Relaxed point defects in NbSCl (P63mc)

Each is one defect in a periodic cell, named by the atoms that it adds and removes. Nearby atoms may have rearranged, and its site needn't be the most stable one. Unless it was free, the lattice is the bulk crystal's, which may come from another functional.

One interstitial S atom (Cl18Nb18S19, charge +2), loosely relaxed in r2SCAN+rVV10:
55
Lattice="9.8147 0 0 4.9074 8.4998 0 0 0 12.5923" pbc="T T T"
Cl 1.654 0.926 1.286
Cl 4.938 0.916 1.345
Cl 8.123 0.911 1.325
Cl 3.277 3.809 1.345
Cl 9.807 3.825 1.325
Cl 4.872 6.582 1.346
Cl 8.208 6.585 1.347
Cl 6.532 3.776 1.38
Cl 11.446 6.601 1.373
Nb 9.754 1.902 2.906
Nb 3.317 1.906 2.971
Nb 6.527 1.866 3.049
Nb 8.172 4.712 3.05
Nb 11.438 4.706 3.043
Nb 6.534 7.469 2.98
Nb 13.069 7.538 3.046
Nb 4.885 4.713 3.07
Nb 9.809 7.535 3.056
S 1.638 0.926 4.292
S 4.894 0.937 4.617
S 8.194 0.956 4.575
S 3.259 3.749 4.616
S 9.8 3.736 4.576
S 6.543 3.765 4.636
S 4.911 6.612 4.619
S 8.17 6.599 4.623
S 11.447 6.592 4.634
Cl 1.107 1.251 6.163
Cl 6.508 1.912 7.917
Cl 11.409 4.745 7.911
Cl 4.867 4.755 7.898
Cl 8.149 4.757 7.924
Cl 9.774 7.588 7.912
Cl 13.055 7.596 7.907
Cl 3.278 1.926 7.988
Cl 6.524 7.547 7.994
S 9.727 1.957 8.182
Nb 4.895 0.984 9.627
Nb 3.254 3.827 9.612
Nb 6.506 3.819 9.597
Nb 4.872 6.637 9.614
Nb 8.158 6.638 9.624
Nb 11.43 6.647 9.594
Nb 1.597 0.993 9.666
Nb 8.144 0.978 9.655
Nb 9.786 3.832 9.654
S 4.878 4.75 11.146
S 3.257 1.94 11.166
S 6.493 1.947 11.162
S 9.766 1.928 11.231
S 8.11 4.754 11.163
S 11.441 4.769 11.156
S 6.497 7.561 11.167
S 9.792 7.579 11.153
S 13.05 7.557 11.157

One interstitial S atom (Cl18Nb18S19, charge -2), loosely relaxed in r2SCAN+rVV10:
55
Lattice="9.8147 0 0 4.9074 8.4998 0 0 0 12.5923" pbc="T T T"
Cl 2.244 1.289 0.661
Cl 7.576 0.75 1.051
Cl 4.77 6.328 1.549
Cl 11.295 6.502 1.548
Cl 4.83 0.9 1.613
Cl 6.482 3.69 1.561
Cl 9.683 3.655 1.645
Cl 3.202 3.798 1.597
Cl 8.005 6.573 1.581
S 0.424 0.512 1.821
Nb 3.096 1.812 3.183
Nb 6.536 1.757 3.214
Nb 9.677 7.5 3.24
Nb 13.004 7.578 3.171
Nb 4.807 4.576 3.296
Nb 11.336 4.643 3.272
Nb 8.073 4.674 3.297
Nb 6.358 7.412 3.333
Nb 9.69 1.887 3.569
S 4.795 0.892 4.767
S 3.143 3.66 4.826
S 6.456 3.654 4.832
S 4.686 6.499 4.834
S 11.38 6.595 4.76
S 1.593 0.84 4.907
S 8.027 0.805 4.915
S 8.097 6.565 4.858
S 9.724 3.892 4.956
Cl 3.357 1.928 7.655
Cl 6.642 1.935 7.671
Cl 9.899 1.927 7.702
Cl 4.999 4.773 7.667
Cl 8.258 4.77 7.701
Cl 11.515 4.768 7.684
Cl 6.626 7.593 7.696
Cl 9.896 7.577 7.675
Cl 13.165 7.589 7.696
Nb 5.019 0.985 9.334
Nb 3.368 3.845 9.337
Nb 1.739 0.995 9.372
Nb 8.267 0.987 9.381
Nb 6.633 3.832 9.369
Nb 9.903 3.827 9.391
Nb 4.997 6.657 9.373
Nb 8.27 6.661 9.386
Nb 11.538 6.654 9.382
S 6.621 1.947 10.921
S 9.901 1.931 10.949
S 3.422 1.966 10.852
S 4.992 4.766 10.944
S 6.628 7.601 10.947
S 13.18 7.592 10.949
S 8.264 4.768 10.967
S 11.551 4.76 10.956
S 9.908 7.615 10.954

One interstitial S atom (Cl18Nb18S19, charge -4), loosely relaxed in r2SCAN+rVV10:
55
Lattice="9.8147 0 0 4.9074 8.4998 0 0 0 12.5923" pbc="T T T"
Cl 2.198 1.251 0.816
Cl 7.748 1.349 1.022
Cl 5.199 6.066 1.11
Cl 4.933 0.915 1.597
Cl 9.814 3.748 1.598
Cl 3.274 3.825 1.574
Cl 8.227 6.582 1.575
Cl 11.603 6.684 1.635
Cl 6.542 3.736 1.691
S 0.116 0.107 1.97
Nb 3.155 1.816 3.134
Nb 6.548 1.839 3.265
Nb 4.886 4.707 3.257
Nb 8.19 4.706 3.298
Nb 11.442 4.704 3.28
Nb 6.447 7.316 3.294
Nb 9.818 7.535 3.278
Nb 9.612 1.906 3.392
Nb 13.159 7.627 3.497
S 1.587 0.874 4.754
S 4.813 0.937 4.789
S 3.231 3.688 4.789
S 6.505 3.743 4.843
S 9.821 3.851 4.919
S 4.883 6.504 4.944
S 8.217 6.578 4.875
S 11.4 6.569 4.876
S 8.074 0.972 4.993
Cl 3.251 1.886 7.626
Cl 6.544 1.881 7.652
Cl 9.809 1.885 7.683
Cl 4.896 4.739 7.656
Cl 8.169 4.729 7.695
Cl 11.42 4.735 7.676
Cl 9.801 7.536 7.662
Cl 13.063 7.55 7.68
Cl 6.531 7.558 7.678
Nb 4.919 0.946 9.325
Nb 3.272 3.811 9.332
Nb 1.65 0.965 9.364
Nb 8.184 0.952 9.375
Nb 6.542 3.792 9.367
Nb 9.82 3.792 9.396
Nb 4.905 6.635 9.376
Nb 8.182 6.634 9.39
Nb 11.446 6.628 9.385
S 3.328 1.936 10.854
S 6.525 1.912 10.895
S 9.829 1.903 10.945
S 4.905 4.726 10.91
S 6.548 7.584 10.944
S 8.179 4.741 10.966
S 11.472 4.737 10.959
S 9.824 7.591 10.958
S 13.092 7.572 10.958

One interstitial S atom (Cl18Nb18S19, charge +1, atomic moments summing to 0.8 μB), loosely relaxed in r2SCAN+rVV10:
55
Lattice="9.8147 0 0 4.9074 8.4998 0 0 0 12.5923" pbc="T T T"
Cl 1.645 0.94 1.29
Cl 4.916 0.932 1.345
Cl 8.113 0.929 1.319
Cl 3.261 3.818 1.348
Cl 9.795 3.837 1.321
Cl 4.862 6.6 1.346
Cl 8.193 6.604 1.347
Cl 6.515 3.795 1.372
Cl 11.43 6.617 1.369
Nb 9.749 1.913 2.907
Nb 3.299 1.92 2.984
Nb 6.513 1.885 3.038
Nb 8.156 4.727 3.041
Nb 11.424 4.724 3.04
Nb 6.52 7.491 2.986
Nb 13.053 7.555 3.04
Nb 4.871 4.73 3.066
Nb 9.796 7.553 3.055
S 1.624 0.938 4.321
S 4.887 0.952 4.618
S 8.172 0.972 4.565
S 3.243 3.768 4.619
S 6.528 3.779 4.631
S 9.782 3.754 4.57
S 4.892 6.627 4.619
S 8.157 6.609 4.622
S 11.432 6.608 4.634
Cl 0.981 1.308 6.201
Cl 6.526 1.89 7.908
Cl 4.887 4.738 7.888
Cl 8.169 4.74 7.915
Cl 11.426 4.726 7.903
Cl 9.792 7.569 7.901
Cl 13.073 7.579 7.9
Cl 3.284 1.897 7.97
Cl 6.548 7.546 7.979
S 9.756 1.931 8.208
Nb 4.909 0.962 9.616
Nb 3.273 3.808 9.603
Nb 6.526 3.798 9.589
Nb 4.893 6.621 9.606
Nb 8.176 6.622 9.616
Nb 11.447 6.628 9.587
Nb 1.626 0.969 9.675
Nb 8.151 0.953 9.656
Nb 9.804 3.823 9.654
S 4.898 4.734 11.149
S 3.286 1.927 11.177
S 6.506 1.931 11.171
S 9.784 1.914 11.241
S 8.126 4.742 11.172
S 11.467 4.755 11.165
S 6.519 7.536 11.18
S 13.07 7.535 11.167
S 9.813 7.564 11.157

One interstitial Cl atom (Cl19Nb18S18, charge +1), loosely relaxed in r2SCAN+rVV10:
55
Lattice="9.8147 0 0 4.9074 8.4998 0 0 0 12.5923" pbc="T T T"
Cl 8.177 0.952 1.599
Cl 6.532 3.776 1.596
Cl 9.821 3.773 1.597
Cl 4.911 6.61 1.601
Cl 8.174 6.625 1.598
Cl 11.442 6.61 1.597
Cl 1.56 0.902 1.721
Cl 4.978 0.904 1.714
Cl 3.271 3.868 1.723
Nb 3.261 1.883 3.332
Nb 6.554 1.89 3.322
Nb 9.782 1.889 3.323
Nb 4.915 4.733 3.326
Nb 8.171 4.719 3.281
Nb 11.426 4.734 3.322
Nb 6.525 7.527 3.325
Nb 9.812 7.53 3.32
Nb 13.074 7.548 3.288
S 1.617 0.935 4.886
S 4.912 0.935 4.885
S 8.169 0.924 4.879
S 3.264 3.788 4.887
S 6.554 3.783 4.873
S 9.792 3.783 4.872
S 4.884 6.615 4.882
S 8.173 6.591 4.873
S 11.455 6.616 4.879
Cl 3.273 1.883 7.529
Cl 6.593 1.912 7.613
Cl 9.765 1.906 7.61
Cl 4.957 4.75 7.611
Cl 11.405 4.75 7.608
Cl 6.538 7.496 7.61
Cl 9.821 7.496 7.61
Cl 8.182 4.72 7.651
Cl 13.086 7.551 7.668
Nb 1.586 0.91 9.197
Nb 4.981 0.903 9.206
Nb 3.277 3.858 9.201
Nb 8.188 0.962 9.337
Nb 6.561 3.785 9.325
Nb 9.821 3.781 9.32
Nb 4.928 6.607 9.337
Nb 8.188 6.61 9.321
Nb 11.45 6.608 9.337
S 3.281 1.891 10.477
S 6.52 1.878 10.878
S 9.852 1.877 10.874
S 4.89 4.703 10.877
S 8.19 4.725 10.912
S 11.477 4.702 10.881
S 6.556 7.586 10.876
S 9.815 7.579 10.884
S 13.09 7.552 10.918
Cl 3.256 1.91 12.403

One interstitial Cl atom (Cl19Nb18S18, charge -1), relaxed in r2SCAN+rVV10:
55
Lattice="9.8147 0 0 4.9074 8.4998 0 0 0 12.5923" pbc="T T T"
Cl 1.64 0.941 1.292
Cl 4.912 0.91 1.285
Cl 8.183 0.941 1.29
Cl 3.25 3.789 1.286
Cl 6.569 3.787 1.289
Cl 9.817 3.786 1.338
Cl 4.911 6.607 1.291
Cl 8.195 6.598 1.337
Cl 11.435 6.595 1.334
Nb 3.294 1.891 2.942
Nb 6.515 1.89 2.942
Nb 4.903 4.685 2.943
Nb 9.811 1.877 2.984
Nb 8.172 4.708 3.026
Nb 11.445 4.707 3.027
Nb 6.54 7.543 2.984
Nb 9.808 7.543 3.027
Nb 13.077 7.54 2.98
S 1.702 0.973 4.488
S 8.113 0.964 4.486
S 4.9 6.532 4.488
S 4.906 0.954 4.564
S 9.812 3.749 4.603
S 3.288 3.757 4.563
S 6.519 3.755 4.561
S 8.16 6.609 4.603
S 11.464 6.609 4.6
Cl 4.906 8.494 6.289
Cl 3.255 1.881 7.841
Cl 6.565 1.88 7.839
Cl 4.909 4.749 7.838
Cl 8.198 4.734 7.886
Cl 11.434 4.733 7.885
Cl 9.814 7.54 7.885
Cl 9.822 2.011 8.015
Cl 6.654 7.503 8.017
Cl 12.977 7.495 8.012
Nb 4.919 0.961 9.541
Nb 3.289 3.786 9.54
Nb 6.547 3.784 9.54
Nb 1.656 0.958 9.59
Nb 8.184 0.954 9.585
Nb 9.823 3.821 9.626
Nb 4.916 6.618 9.584
Nb 8.219 6.6 9.628
Nb 11.428 6.602 9.63
S 3.299 1.908 11.118
S 6.537 1.905 11.116
S 4.916 4.714 11.115
S 9.822 1.897 11.164
S 8.151 4.707 11.166
S 11.493 4.708 11.166
S 6.552 7.561 11.165
S 9.823 7.604 11.166
S 13.092 7.561 11.163

One interstitial Cl atom (Cl19Nb18S18, charge -3), relaxed in r2SCAN+rVV10:
55
Lattice="9.8147 0 0 4.9074 8.4998 0 0 0 12.5923" pbc="T T T"
Cl 2.193 1.263 0.859
Cl 7.825 1.448 1.139
Cl 5.195 6.046 1.152
Cl 4.952 0.923 1.589
Cl 3.28 3.827 1.589
Cl 9.83 3.816 1.556
Cl 8.236 6.597 1.556
Cl 6.511 3.748 1.714
Cl 11.622 6.706 1.656
Cl 0.062 0.031 1.868
Nb 3.183 1.832 3.138
Nb 6.505 1.867 3.29
Nb 9.551 1.93 3.285
Nb 4.878 4.686 3.289
Nb 8.197 4.724 3.278
Nb 11.441 4.711 3.274
Nb 6.458 7.293 3.279
Nb 9.812 7.543 3.276
Nb 13.181 7.616 3.502
S 1.531 0.877 4.653
S 4.796 0.926 4.812
S 3.203 3.685 4.809
S 6.519 3.759 4.865
S 9.803 3.804 4.869
S 4.897 6.503 4.948
S 8.2 6.582 4.866
S 11.404 6.576 4.88
S 8.082 0.987 4.96
Cl 3.257 1.882 7.637
Cl 6.549 1.888 7.668
Cl 9.811 1.889 7.684
Cl 4.907 4.731 7.667
Cl 8.179 4.725 7.695
Cl 11.431 4.731 7.682
Cl 9.811 7.537 7.677
Cl 6.539 7.555 7.681
Cl 13.078 7.555 7.694
Nb 4.917 0.946 9.329
Nb 3.275 3.794 9.33
Nb 1.648 0.956 9.363
Nb 8.188 0.953 9.377
Nb 6.547 3.787 9.363
Nb 9.822 3.785 9.389
Nb 4.912 6.625 9.376
Nb 8.184 6.623 9.386
Nb 11.457 6.622 9.387
S 3.315 1.92 10.864
S 6.526 1.899 10.912
S 9.828 1.894 10.948
S 4.901 4.713 10.913
S 6.549 7.574 10.946
S 8.178 4.728 10.962
S 11.471 4.726 10.954
S 9.823 7.58 10.953
S 13.096 7.567 10.962

One interstitial Cl atom (Cl19Nb18S18, charge -2, atomic moments summing to 0.8 μB), relaxed in r2SCAN+rVV10:
55
Lattice="9.8147 0 0 4.9074 8.4998 0 0 0 12.5923" pbc="T T T"
Cl 2.19 1.25 0.849
Cl 7.856 1.429 1.204
Cl 5.19 6.08 1.198
Cl 9.83 3.841 1.521
Cl 8.26 6.582 1.522
Cl 4.952 0.921 1.582
Cl 3.274 3.826 1.577
Cl 11.614 6.701 1.646
Cl 6.493 3.741 1.677
Cl 0.111 0.056 1.957
Nb 3.17 1.824 3.117
Nb 6.519 7.257 3.244
Nb 6.483 1.879 3.286
Nb 9.541 1.996 3.253
Nb 4.873 4.669 3.28
Nb 8.182 4.715 3.256
Nb 11.434 4.71 3.256
Nb 9.807 7.537 3.258
Nb 13.134 7.596 3.495
S 1.513 0.866 4.623
S 4.778 0.92 4.798
S 3.191 3.675 4.794
S 8.079 0.99 4.933
S 6.505 3.757 4.863
S 9.793 3.815 4.866
S 4.898 6.507 4.916
S 8.207 6.565 4.865
S 11.392 6.568 4.876
Cl 3.262 1.886 7.65
Cl 6.551 1.894 7.681
Cl 9.816 1.892 7.695
Cl 4.911 4.733 7.678
Cl 8.183 4.726 7.705
Cl 11.435 4.733 7.691
Cl 9.816 7.542 7.689
Cl 6.546 7.557 7.692
Cl 13.085 7.559 7.702
Nb 4.92 0.949 9.34
Nb 3.277 3.795 9.338
Nb 1.65 0.957 9.372
Nb 8.19 0.955 9.385
Nb 6.551 3.79 9.371
Nb 9.824 3.787 9.393
Nb 4.917 6.623 9.383
Nb 8.188 6.621 9.39
Nb 11.461 6.622 9.392
S 3.316 1.921 10.873
S 6.529 1.898 10.927
S 4.901 4.713 10.927
S 9.828 1.894 10.956
S 8.179 4.727 10.969
S 11.47 4.726 10.96
S 6.551 7.57 10.953
S 9.824 7.578 10.959
S 13.098 7.567 10.969

Nb in place of one S atom (Cl18Nb19S17, charge +1), loosely relaxed in r2SCAN+rVV10:
54
Lattice="9.8147 0 0 4.9074 8.4998 0 0 0 12.5923" pbc="T T T"
Cl 1.628 0.971 1.464
Cl 4.905 0.968 1.477
Cl 8.186 0.976 1.47
Cl 3.271 3.802 1.478
Cl 6.54 3.801 1.479
Cl 9.818 3.799 1.483
Cl 4.905 6.631 1.474
Cl 8.176 6.632 1.475
Cl 11.454 6.632 1.478
Nb 3.262 1.905 3.169
Nb 6.528 1.907 3.176
Nb 9.81 1.902 3.192
Nb 4.897 4.737 3.174
Nb 8.163 4.74 3.177
Nb 11.451 4.74 3.18
Nb 6.531 7.567 3.168
Nb 9.806 7.569 3.167
Nb 13.082 7.561 3.177
S 1.636 0.956 4.747
S 4.897 0.959 4.744
S 8.168 0.958 4.746
S 3.271 3.792 4.749
S 6.534 3.795 4.75
S 9.809 3.802 4.749
S 4.906 6.626 4.749
S 8.172 6.632 4.745
S 11.444 6.631 4.747
Cl 6.502 1.88 7.714
Cl 9.832 1.864 7.677
Cl 8.164 4.724 7.744
Cl 11.568 4.709 7.7
Cl 13.144 7.423 7.687
Cl 3.268 1.836 7.791
Cl 4.951 4.676 7.772
Cl 9.832 7.514 7.78
Cl 6.595 7.554 7.81
Nb 8.187 0.889 9.3
Nb 9.862 3.778 9.336
Nb 4.967 6.576 9.446
Nb 11.491 6.583 9.436
Nb 4.938 0.893 9.461
Nb 1.569 0.971 9.478
Nb 3.317 3.735 9.456
Nb 6.577 3.743 9.453
Nb 8.234 6.587 9.49
S 3.259 1.86 11.041
S 11.465 4.647 10.993
S 4.946 4.689 11.028
S 9.871 7.516 11.049
S 6.538 7.573 11.047
S 13.165 7.584 10.978
S 6.641 1.871 11.053
S 8.243 4.594 11.08
Nb 9.149 2.205 11.343

Nb in place of one S atom (Cl18Nb19S17, charge -1), loosely relaxed in r2SCAN+rVV10:
54
Lattice="9.8147 0 0 4.9074 8.4998 0 0 0 12.5923" pbc="T T T"
Cl 1.63 0.947 1.437
Cl 9.826 3.747 1.439
Cl 4.914 0.925 1.451
Cl 8.195 0.929 1.451
Cl 3.28 3.759 1.455
Cl 6.553 3.752 1.46
Cl 4.919 6.592 1.464
Cl 8.182 6.594 1.455
Cl 11.46 6.59 1.454
Nb 11.451 4.69 3.148
Nb 3.266 1.868 3.155
Nb 6.535 1.857 3.159
Nb 9.816 1.866 3.17
Nb 4.904 4.684 3.16
Nb 8.178 4.687 3.157
Nb 6.544 7.533 3.17
Nb 9.808 7.523 3.151
Nb 13.083 7.52 3.16
S 1.639 0.918 4.736
S 4.898 0.913 4.726
S 8.174 0.912 4.73
S 6.542 3.747 4.729
S 3.266 3.753 4.731
S 9.815 3.756 4.731
S 4.907 6.576 4.731
S 8.174 6.573 4.731
S 11.444 6.578 4.727
Cl 9.816 1.911 7.711
Cl 3.328 2.026 7.682
Cl 6.484 2.037 7.67
Cl 13.058 7.519 7.729
Cl 4.896 4.807 7.753
Cl 8.233 4.777 7.817
Cl 11.397 4.756 7.822
Cl 6.548 7.556 7.77
Cl 9.795 7.629 7.789
Nb 1.699 1.012 9.39
Nb 8.131 0.981 9.351
Nb 4.925 1.084 9.451
Nb 9.824 3.677 9.536
Nb 3.282 3.853 9.467
Nb 6.548 3.869 9.461
Nb 4.901 6.652 9.48
Nb 8.193 6.675 9.517
Nb 11.434 6.668 9.502
S 3.261 1.975 11.022
S 6.623 1.974 11.009
S 8.206 4.703 11.072
S 11.436 4.711 11.074
S 4.915 4.773 11.058
S 13.101 7.614 11.062
S 6.503 7.657 11.089
S 9.818 7.661 11.052
Nb 9.767 1.115 11.323

Nb in place of one Cl atom (Cl17Nb19S18, charge +2, atomic moments summing to 1.7 μB), loosely relaxed in r2SCAN+rVV10:
54
Lattice="9.8147 0 0 4.9074 8.4998 0 0 0 12.5923" pbc="T T T"
Cl 1.656 0.946 1.528
Cl 4.919 0.95 1.521
Cl 8.184 0.946 1.527
Cl 3.281 3.786 1.512
Cl 6.558 3.781 1.513
Cl 9.825 3.792 1.527
Cl 4.918 6.624 1.512
Cl 8.189 6.616 1.516
Cl 11.459 6.62 1.517
Nb 3.282 1.902 3.216
Nb 6.538 1.901 3.218
Nb 9.818 1.886 3.187
Nb 4.91 4.722 3.207
Nb 8.165 4.726 3.217
Nb 11.468 4.724 3.214
Nb 6.543 7.536 3.214
Nb 13.095 7.539 3.215
Nb 9.816 7.552 3.208
S 1.641 0.941 4.802
S 4.91 0.943 4.778
S 8.186 0.946 4.808
S 3.285 3.784 4.785
S 6.539 3.784 4.788
S 9.818 3.781 4.809
S 4.913 6.601 4.787
S 8.186 6.611 4.786
S 11.452 6.611 4.779
Nb 9.829 1.883 6.439
Cl 3.231 1.89 7.708
Cl 6.564 1.889 7.709
Cl 4.902 4.711 7.731
Cl 8.182 4.68 7.718
Cl 11.435 4.681 7.713
Cl 9.804 7.542 7.713
Cl 6.515 7.565 7.716
Cl 13.099 7.558 7.711
Nb 4.908 0.945 9.407
Nb 1.572 0.973 9.417
Nb 8.249 0.976 9.409
Nb 9.814 3.714 9.422
Nb 3.265 3.769 9.425
Nb 6.555 3.769 9.423
Nb 4.911 6.62 9.421
Nb 8.179 6.606 9.415
Nb 11.452 6.607 9.411
S 3.256 1.87 10.982
S 6.553 1.867 10.978
S 9.81 1.883 11.02
S 4.909 4.72 10.995
S 8.194 4.714 10.993
S 11.434 4.714 10.987
S 6.549 7.567 10.989
S 9.812 7.552 10.979
S 13.077 7.568 10.981

Nb in place of one Cl atom (Cl17Nb19S18, charge +4, atomic moments summing to 1.7 μB), loosely relaxed in r2SCAN+rVV10:
54
Lattice="9.8147 0 0 4.9074 8.4998 0 0 0 12.5923" pbc="T T T"
Cl 1.682 0.945 1.525
Cl 4.941 0.947 1.521
Cl 8.201 0.945 1.525
Cl 3.306 3.787 1.515
Cl 6.58 3.783 1.513
Cl 9.85 3.801 1.526
Cl 4.94 6.624 1.515
Cl 8.215 6.619 1.518
Cl 11.482 6.621 1.522
Nb 3.31 1.905 3.212
Nb 6.556 1.903 3.213
Nb 9.841 1.889 3.176
Nb 4.935 4.723 3.208
Nb 8.184 4.731 3.213
Nb 11.496 4.727 3.214
Nb 6.566 7.533 3.214
Nb 13.117 7.538 3.216
Nb 9.839 7.555 3.211
S 1.668 0.942 4.788
S 4.935 0.947 4.779
S 8.206 0.948 4.796
S 3.311 3.788 4.786
S 6.565 3.786 4.788
S 9.841 3.789 4.792
S 4.937 6.605 4.788
S 8.21 6.615 4.788
S 11.477 6.615 4.782
Nb 9.851 1.895 6.379
Cl 3.202 1.888 7.728
Cl 6.544 1.888 7.732
Cl 4.878 4.711 7.745
Cl 8.162 4.676 7.737
Cl 11.409 4.676 7.729
Cl 9.778 7.539 7.729
Cl 6.485 7.577 7.737
Cl 13.082 7.568 7.734
Nb 4.887 0.938 9.418
Nb 1.559 0.973 9.439
Nb 8.21 0.97 9.435
Nb 9.795 3.708 9.436
Nb 3.241 3.77 9.433
Nb 6.531 3.774 9.433
Nb 4.89 6.615 9.432
Nb 8.152 6.605 9.425
Nb 11.429 6.608 9.42
S 3.232 1.867 10.966
S 6.52 1.863 10.964
S 9.78 1.874 11.005
S 4.879 4.712 10.979
S 8.167 4.707 10.969
S 11.405 4.706 10.966
S 9.787 7.545 10.953
S 6.521 7.559 10.972
S 13.047 7.556 10.966

Nb in place of one Cl atom (Cl17Nb19S18, charge +3, atomic moments summing to 2.5 μB), loosely relaxed in r2SCAN+rVV10:
54
Lattice="9.8147 0 0 4.9074 8.4998 0 0 0 12.5923" pbc="T T T"
Cl 1.657 0.941 1.527
Cl 4.919 0.944 1.521
Cl 8.181 0.94 1.527
Cl 3.283 3.782 1.514
Cl 6.559 3.778 1.515
Cl 9.826 3.793 1.528
Cl 4.918 6.62 1.515
Cl 8.19 6.614 1.519
Cl 11.46 6.615 1.52
Nb 3.286 1.899 3.214
Nb 6.536 1.897 3.216
Nb 9.818 1.884 3.181
Nb 4.912 4.718 3.208
Nb 8.165 4.725 3.216
Nb 11.471 4.721 3.215
Nb 6.544 7.531 3.216
Nb 9.817 7.55 3.21
Nb 13.095 7.534 3.216
S 1.643 0.939 4.797
S 4.912 0.941 4.779
S 8.186 0.943 4.801
S 3.288 3.781 4.786
S 6.543 3.781 4.788
S 9.82 3.78 4.801
S 4.915 6.599 4.789
S 8.188 6.61 4.789
S 11.454 6.609 4.781
Nb 9.827 1.887 6.409
Cl 3.227 1.894 7.717
Cl 6.567 1.895 7.719
Cl 4.9 4.716 7.737
Cl 8.183 4.682 7.727
Cl 11.433 4.681 7.72
Cl 9.802 7.545 7.72
Cl 6.51 7.577 7.726
Cl 13.104 7.569 7.721
Nb 4.909 0.945 9.411
Nb 1.579 0.977 9.428
Nb 8.241 0.979 9.421
Nb 9.815 3.714 9.427
Nb 3.263 3.774 9.427
Nb 6.555 3.776 9.427
Nb 4.912 6.621 9.427
Nb 8.178 6.611 9.418
Nb 11.453 6.612 9.414
S 3.257 1.873 10.975
S 6.547 1.87 10.972
S 9.808 1.883 11.014
S 4.905 4.719 10.986
S 8.192 4.716 10.98
S 11.431 4.715 10.976
S 6.546 7.567 10.98
S 9.812 7.552 10.965
S 13.074 7.566 10.973

Nb in place of one Cl atom (Cl17Nb19S18, charge +1, atomic moments summing to 2.5 μB), loosely relaxed in r2SCAN+rVV10:
54
Lattice="9.8147 0 0 4.9074 8.4998 0 0 0 12.5923" pbc="T T T"
Cl 1.605 0.932 1.518
Cl 4.868 0.928 1.491
Cl 8.156 0.933 1.49
Cl 3.239 3.762 1.492
Cl 6.523 3.77 1.482
Cl 9.787 3.759 1.515
Cl 4.889 6.601 1.482
Cl 8.144 6.594 1.508
Cl 11.414 6.589 1.492
Nb 3.235 1.88 3.201
Nb 6.492 1.881 3.168
Nb 9.769 1.862 3.187
Nb 4.873 4.701 3.181
Nb 8.13 4.694 3.201
Nb 11.424 4.693 3.2
Nb 6.495 7.524 3.202
Nb 9.775 7.532 3.187
Nb 13.054 7.513 3.168
S 1.589 0.929 4.802
S 4.873 0.927 4.751
S 8.08 0.887 4.758
S 9.779 3.746 4.802
S 3.25 3.764 4.762
S 6.497 3.754 4.758
S 4.864 6.58 4.758
S 8.146 6.59 4.765
S 11.417 6.588 4.751
Nb 9.69 1.82 6.496
Cl 3.281 1.908 7.739
Cl 6.627 1.918 7.723
Cl 8.233 4.705 7.743
Cl 11.479 4.707 7.741
Cl 6.564 7.596 7.742
Cl 9.85 7.566 7.736
Cl 13.16 7.598 7.724
Cl 4.947 4.737 7.751
Nb 1.633 0.999 9.439
Nb 4.959 0.967 9.428
Nb 8.306 1.01 9.438
Nb 9.868 3.743 9.44
Nb 3.312 3.795 9.44
Nb 6.603 3.795 9.444
Nb 4.959 6.645 9.444
Nb 8.225 6.632 9.438
Nb 11.502 6.636 9.429
S 3.311 1.898 11.004
S 6.601 1.895 11.002
S 9.869 1.914 11.049
S 4.955 4.743 11.01
S 8.241 4.736 11.015
S 11.486 4.744 11.006
S 6.593 7.591 11.014
S 9.861 7.575 10.997
S 13.128 7.591 11.004

S in place of one Nb atom (Cl18Nb17S19, charge +1), loosely relaxed in r2SCAN+rVV10:
54
Lattice="9.8147 0 0 4.9074 8.4998 0 0 0 12.5923" pbc="T T T"
Cl 9.815 4.122 1.106
Cl 4.904 0.902 1.408
Cl 8.141 6.614 1.435
Cl 11.484 6.623 1.407
Cl 1.651 0.867 1.492
Cl 8.16 0.878 1.486
Cl 3.248 3.688 1.462
Cl 6.565 3.697 1.465
Cl 4.909 6.59 1.494
Nb 6.516 1.773 3.149
Nb 4.896 4.648 3.121
Nb 8.297 4.682 3.084
Nb 11.328 4.708 3.07
Nb 9.814 7.517 3.081
Nb 3.274 1.78 3.156
Nb 6.588 7.533 3.181
Nb 13.016 7.527 3.165
S 9.823 2.641 3.512
S 8.088 0.82 4.724
S 4.903 0.857 4.695
S 3.223 3.704 4.659
S 6.581 3.7 4.659
S 4.895 6.565 4.698
S 8.203 6.557 4.664
S 11.413 6.567 4.679
S 1.731 0.802 4.753
S 9.82 4.037 4.935
Cl 3.276 1.887 7.743
Cl 6.542 1.886 7.742
Cl 9.816 1.889 7.742
Cl 4.907 4.722 7.737
Cl 8.169 4.729 7.749
Cl 6.542 7.556 7.744
Cl 9.812 7.557 7.743
Cl 13.088 7.559 7.743
Cl 11.462 4.728 7.75
Nb 1.645 0.953 9.437
Nb 4.916 0.952 9.441
Nb 8.19 0.954 9.437
Nb 3.289 3.783 9.437
Nb 6.544 3.783 9.434
Nb 9.823 3.788 9.437
Nb 4.917 6.619 9.436
Nb 8.184 6.625 9.438
Nb 11.463 6.624 9.438
S 3.273 1.893 11.009
S 6.551 1.893 11.007
S 9.821 1.896 11.007
S 4.913 4.73 11.011
S 8.172 4.726 10.991
S 11.465 4.727 10.993
S 6.546 7.562 11.008
S 9.819 7.557 11.008
S 13.094 7.562 11.005
